Relaxed point defects in Te2O5 (P21)

Each is one defect in a periodic cell, named by the atoms that it adds and removes. Nearby atoms may have rearranged, and its site needn't be the most stable one. Unless it was free, the lattice is the bulk crystal's, which may come from another functional.

Ru in place of one Te atom (O40RuTe15, charge -1, atomic moments summing to 2.8 μB), loosely relaxed in r2SCAN:
56
Lattice="0 9.4602 0 -3.425 4.7301 -7.8245 -10.8208 0 -0.092" pbc="T T T"
Ru -12.879 6.614 -7.817
Te -7.475 6.593 -7.773
Te -12.882 11.328 -7.828
Te -7.468 11.335 -7.78
O -11.521 7.822 -7.174
O -11.545 12.535 -7.184
O -6.13 12.558 -7.165
O -8.826 7.847 -7.12
O -6.143 7.813 -7.138
O -8.839 12.584 -7.14
O -3.421 12.573 -7.083
O -3.445 7.885 -7.05
O -10.16 5.137 -6.264
O -10.136 9.889 -6.27
O -4.757 5.119 -6.21
O -4.758 9.902 -6.225
O -12.902 10.47 -6.172
O -7.499 5.739 -6.118
O -12.947 5.783 -6.149
O -7.481 10.507 -6.108
Te -8.863 4.712 -4.924
Te -3.405 4.743 -4.902
Te -3.437 9.45 -4.911
Te -8.828 9.476 -4.933
O -10.527 3.967 -3.965
O -9.146 6.33 -4.019
O -3.736 6.351 -3.995
O -9.128 11.076 -4.022
O -3.74 11.059 -3.987
O -5.092 3.986 -3.874
O -10.498 8.709 -3.942
O -5.114 8.688 -3.91
Te -10.809 2.37 -2.993
Te -5.403 2.372 -2.991
Te -10.818 7.101 -3.037
Te -5.41 7.083 -2.991
O -6.748 3.4 -1.81
O -1.363 3.413 -1.772
O -6.749 8.106 -1.813
O -1.343 8.113 -1.766
O -9.517 2.817 -1.704
O -9.501 7.511 -1.702
O -4.087 7.494 -1.665
O -4.092 2.771 -1.647
O -10.828 5.5 -0.851
O -8.108 0.712 -0.78
O -10.846 0.769 -0.835
O -5.408 0.751 -0.798
O -8.106 5.462 -0.784
O -5.407 5.474 -0.787
O -2.713 0.719 -0.742
O -2.703 5.444 -0.725
Te -6.795 8.978 -0.157
Te -6.787 4.222 -0.135
Te -1.354 4.224 -0.089
Te -1.345 8.988 -0.111

Ru in place of one Te atom (O40RuTe15, charge +1, atomic moments summing to 2.7 μB), loosely relaxed in r2SCAN:
56
Lattice="0 9.4602 0 -3.425 4.7301 -7.8245 -10.8208 0 -0.092" pbc="T T T"
Te -12.881 6.585 -7.867
Te -7.472 6.612 -7.789
Te -12.881 11.349 -7.721
Te -7.457 11.334 -7.748
O -11.518 7.744 -7.209
O -6.125 7.802 -7.128
O -3.394 7.833 -7.06
O -8.824 7.855 -7.142
O -11.507 12.548 -7.138
O -8.815 12.605 -7.132
O -6.121 12.568 -7.127
O -3.427 12.74 -6.936
O -10.142 5.167 -6.264
O -4.83 5.321 -6.319
O -10.175 9.831 -6.27
O -12.924 5.669 -6.191
O -7.484 5.732 -6.147
O -4.728 9.837 -6.147
O -7.487 10.501 -6.092
O -12.925 10.544 -6.047
Ru -3.536 4.81 -5.145
Te -8.823 4.757 -4.922
Te -8.859 9.494 -4.916
Te -3.409 9.327 -4.847
O -4.805 3.798 -4.063
O -9.206 11.137 -4.09
O -3.618 6.13 -3.967
O -9.07 6.389 -4.016
O -5.097 8.472 -3.986
O -10.485 4.074 -3.889
O -10.478 8.723 -3.865
O -3.684 10.806 -3.748
Te -10.832 2.432 -3.053
Te -5.316 2.329 -3.026
Te -10.746 7.078 -3.009
Te -5.469 7.026 -2.868
O -6.703 3.48 -1.874
O -6.756 8.111 -1.815
O -1.351 8.063 -1.759
O -9.481 2.769 -1.718
O -4.077 2.806 -1.651
O -1.312 3.428 -1.719
O -4.065 7.481 -1.655
O -9.516 7.53 -1.595
O -10.841 0.762 -0.883
O -8.127 0.673 -0.799
O -2.73 0.723 -0.791
O -5.43 0.769 -0.825
O -5.427 5.531 -0.773
O -8.156 5.437 -0.719
O -2.703 5.448 -0.688
O -10.851 5.548 -0.73
Te -6.777 4.226 -0.162
Te -1.396 8.975 -0.158
Te -6.762 8.974 -0.128
Te -1.363 4.241 -0.048

Ru in place of one Te atom (O40RuTe15, charge +3, atomic moments summing to 0.9 μB), loosely relaxed in r2SCAN:
56
Lattice="0 9.4602 0 -3.425 4.7301 -7.8245 -10.8208 0 -0.092" pbc="T T T"
Te -12.919 11.322 -7.755
Te -7.478 11.346 -7.773
Te -7.403 6.688 -7.687
O -11.542 7.752 -7.22
O -8.846 12.656 -7.203
O -8.831 7.861 -7.102
O -3.39 7.851 -7.073
O -11.549 12.526 -7.139
O -6.14 12.558 -7.12
O -6.091 7.847 -7.039
O -3.395 12.71 -7.018
O -10.155 5.228 -6.349
O -12.809 5.637 -6.3
O -10.221 9.84 -6.251
O -4.76 9.882 -6.176
O -4.797 5.113 -6.093
O -7.504 5.705 -6.131
O -12.978 10.542 -6.052
O -7.553 10.526 -6.12
Ru -3.252 4.913 -5.168
Te -8.923 4.775 -4.916
Te -3.477 9.369 -4.858
Te -8.899 9.562 -4.88
O -3.079 3.519 -4.294
O -9.307 11.242 -4.157
O -9.156 6.433 -4.071
O -10.647 4.137 -3.973
O -3.529 6.153 -3.998
O -5.188 8.458 -4.021
O -10.5 8.818 -3.824
O -3.902 10.756 -3.66
Te -10.951 2.481 -3.14
Te -10.793 7.149 -3.024
Te -5.57 7.066 -2.86
Te -5.53 1.917 -2.602
O -6.83 8.175 -1.871
O -9.544 2.834 -1.831
O -6.726 3.356 -1.797
O -1.382 3.399 -1.7
O -4.123 7.492 -1.685
O -1.379 8.117 -1.746
O -4.134 2.774 -1.624
O -9.514 7.504 -1.627
O -8.143 0.712 -0.873
O -5.448 0.806 -0.907
O -10.87 0.798 -0.812
O -10.873 5.537 -0.786
O -5.478 5.535 -0.792
O -2.715 0.76 -0.693
O -8.171 5.415 -0.735
O -2.753 5.439 -0.717
Te -9.47 1.956 -0.175
Te -6.787 4.245 -0.12
Te -1.383 4.277 -0.067
Te -6.863 8.946 -0.131
Te -1.401 8.953 -0.111

Ru in place of one Te atom (O40RuTe15, charge -5, atomic moments summing to 0.9 μB), loosely relaxed in r2SCAN:
56
Lattice="0 9.4602 0 -3.425 4.7301 -7.8245 -10.8208 0 -0.092" pbc="T T T"
Te -7.437 6.665 -7.855
Te -12.811 6.567 -7.785
Te -12.871 11.344 -7.76
Te -7.42 11.332 -7.768
O -11.484 7.963 -7.262
O -6.177 7.966 -7.258
O -8.81 7.84 -7.218
O -11.622 12.799 -7.208
O -6.261 12.835 -7.188
O -3.468 7.905 -7.121
O -8.952 12.746 -7.022
O -3.736 12.84 -6.675
O -4.706 5.629 -6.376
O -9.843 9.972 -6.369
O -4.622 9.987 -6.354
O -10.189 5.35 -6.293
O -7.457 5.824 -6.19
O -12.751 10.355 -5.887
O -7.248 10.502 -5.471
Ru -3.831 4.681 -5.078
O -12.959 4.757 -5.072
Te -8.888 4.705 -5.033
Te -3.393 9.402 -4.964
Te -8.653 9.434 -4.893
O -10.723 8.63 -4.076
O -10.435 3.806 -4.016
O -5.171 3.841 -3.975
O -9.159 6.252 -4.014
O -5.238 8.649 -3.973
O -3.765 10.97 -3.948
O -3.887 6.224 -3.823
O -9.136 10.893 -3.797
Te -10.854 7.092 -3.054
Te -10.822 2.228 -3.016
Te -5.465 2.216 -3.023
Te -5.443 7.029 -3.031
O -6.803 3.312 -1.88
O -4.144 2.806 -1.753
O -1.385 3.252 -1.819
O -9.544 7.584 -1.808
O -6.771 8.147 -1.783
O -9.555 2.758 -1.655
O -1.402 8.036 -1.662
O -4.195 7.561 -1.649
O -10.732 5.298 -1.103
O -5.404 5.358 -1.069
O -10.811 0.688 -1.008
O -7.952 0.86 -0.943
O -2.665 0.869 -0.876
O -2.537 5.532 -0.873
O -5.333 0.765 -0.84
O -7.993 5.59 -0.756
Te -6.707 4.286 -0.246
Te -1.287 4.278 -0.24
Te -6.786 9.045 -0.172
Te -1.396 9.081 -0.125
